Relaxed structures: I41/amd HfSiO4(100) on P-3m1 Pr2O3(0001)

2 cells of HfSiO4(100) on 6 of Pr2O3(0001), with [010] along [1-100]; the film is strained by +2.5% and −2.4% in the plane and +0.5% along its normal. The learned potential PET-MAD placed the film on the substrate, for up to three pairs of terminations. DFT then relaxed up to 6 Å on each side of the interface, with the rest of the substrate held and the rest of the film rigid, and the same atoms of each slab alone.

The strained slab of I41/amd HfSiO4(100) alone (24 Hf, 96 O and 24 Si atoms), relaxed in r2SCAN+rVV10:
144
Lattice="0 6.7234 0 -11.6454 0 0 0 0 32" pbc="T T F"
O -10.109 0.806 6.572
O -4.287 0.806 6.572
O -11.133 4.168 6.572
O -5.311 4.168 6.572
Si -11.313 0.806 7.635
Si -5.491 0.806 7.635
O -6.611 2.009 7.635
O -0.788 2.009 7.635
O -8.809 2.966 7.636
O -2.987 2.966 7.636
Si -9.929 4.168 7.635
Si -4.107 4.168 7.635
O -8.809 5.371 7.636
O -2.987 5.37 7.636
O -6.611 6.328 7.636
O -0.788 6.328 7.636
Hf -8.481 0.807 7.811
Hf -2.659 0.807 7.811
Hf -6.939 4.168 7.811
Hf -1.116 4.168 7.811
O -10.351 0.807 8.984
O -4.528 0.807 8.984
O -10.892 4.168 8.985
O -5.069 4.168 8.985
O -8.056 0.807 9.846
O -2.233 0.807 9.846
O -7.364 4.169 9.846
O -1.541 4.169 9.846
Hf -9.907 0.807 11.051
Si -6.973 0.807 11.059
Hf -4.084 0.807 11.051
Si -1.15 0.807 11.059
O -5.937 2.048 11.053
O -0.114 2.048 11.053
O -9.484 2.929 11.054
O -3.661 2.929 11.054
Hf -11.336 4.169 11.051
Si -8.447 4.169 11.059
Hf -5.513 4.169 11.051
Si -2.624 4.169 11.059
O -9.484 5.409 11.052
O -3.662 5.409 11.052
O -5.936 6.291 11.052
O -0.113 6.291 11.052
O -8.021 0.805 12.283
O -2.199 0.805 12.283
O -7.399 4.172 12.283
O -1.576 4.172 12.283
O -10.309 0.808 13.126
O -4.486 0.808 13.126
O -10.935 4.17 13.128
O -5.112 4.17 13.128
Si -11.362 0.807 14.352
Hf -8.443 0.808 14.352
Si -5.539 0.807 14.352
Hf -2.62 0.808 14.352
O -6.569 2.051 14.351
O -0.747 2.051 14.351
O -8.851 2.924 14.35
O -3.028 2.924 14.35
Si -9.88 4.169 14.353
Hf -6.977 4.169 14.352
Si -4.058 4.169 14.353
Hf -1.154 4.169 14.352
O -8.853 5.417 14.353
O -3.03 5.417 14.353
O -6.568 6.285 14.354
O -0.746 6.285 14.354
O -10.31 0.81 15.579
O -4.487 0.81 15.579
O -10.932 4.167 15.579
O -5.11 4.167 15.579
O -8.023 0.808 16.423
O -2.201 0.808 16.423
O -7.398 4.169 16.421
O -1.575 4.169 16.421
Hf -9.888 0.808 17.647
Si -6.969 0.808 17.648
Hf -4.065 0.808 17.647
Si -1.146 0.808 17.648
O -5.941 2.055 17.649
O -0.119 2.055 17.649
O -9.48 2.924 17.649
O -3.657 2.924 17.649
Hf -11.354 4.169 17.648
Si -8.45 4.169 17.647
Hf -5.531 4.169 17.648
Si -2.627 4.169 17.647
O -9.481 5.413 17.646
O -3.658 5.413 17.646
O -5.939 6.286 17.646
O -0.117 6.286 17.646
O -8.021 0.805 18.874
O -2.199 0.805 18.874
O -7.399 4.172 18.874
O -1.576 4.172 18.874
O -10.309 0.808 19.716
O -4.486 0.808 19.716
O -10.935 4.17 19.718
O -5.112 4.17 19.718
Si -11.358 0.806 20.941
Si -5.536 0.806 20.941
O -6.573 2.045 20.943
O -0.75 2.045 20.943
O -8.847 2.929 20.944
O -3.025 2.929 20.944
Si -9.884 4.168 20.942
Si -4.062 4.168 20.942
O -8.848 5.408 20.946
O -3.026 5.408 20.946
O -6.573 6.291 20.945
O -0.75 6.291 20.945
Hf -8.424 0.808 20.951
Hf -2.601 0.808 20.951
Hf -6.997 4.17 20.951
Hf -1.174 4.17 20.951
O -10.28 0.808 22.155
O -4.457 0.808 22.155
O -10.964 4.168 22.155
O -5.141 4.168 22.155
O -7.98 0.807 23.017
O -2.158 0.807 23.017
O -7.439 4.167 23.017
O -1.616 4.167 23.017
Hf -9.843 0.807 24.187
Hf -4.02 0.807 24.187
Hf -11.401 4.168 24.188
Hf -5.579 4.168 24.188
Si -7.017 0.806 24.369
Si -1.194 0.806 24.369
O -5.9 2.011 24.371
O -0.077 2.011 24.371
O -9.522 2.963 24.371
O -3.699 2.963 24.371
Si -8.403 4.167 24.369
Si -2.581 4.167 24.369
O -9.521 5.371 24.368
O -3.698 5.371 24.368
O -5.899 6.325 24.37
O -0.076 6.325 24.37
O -8.217 0.806 25.434
O -2.394 0.806 25.434
O -7.204 4.168 25.435
O -1.381 4.168 25.435
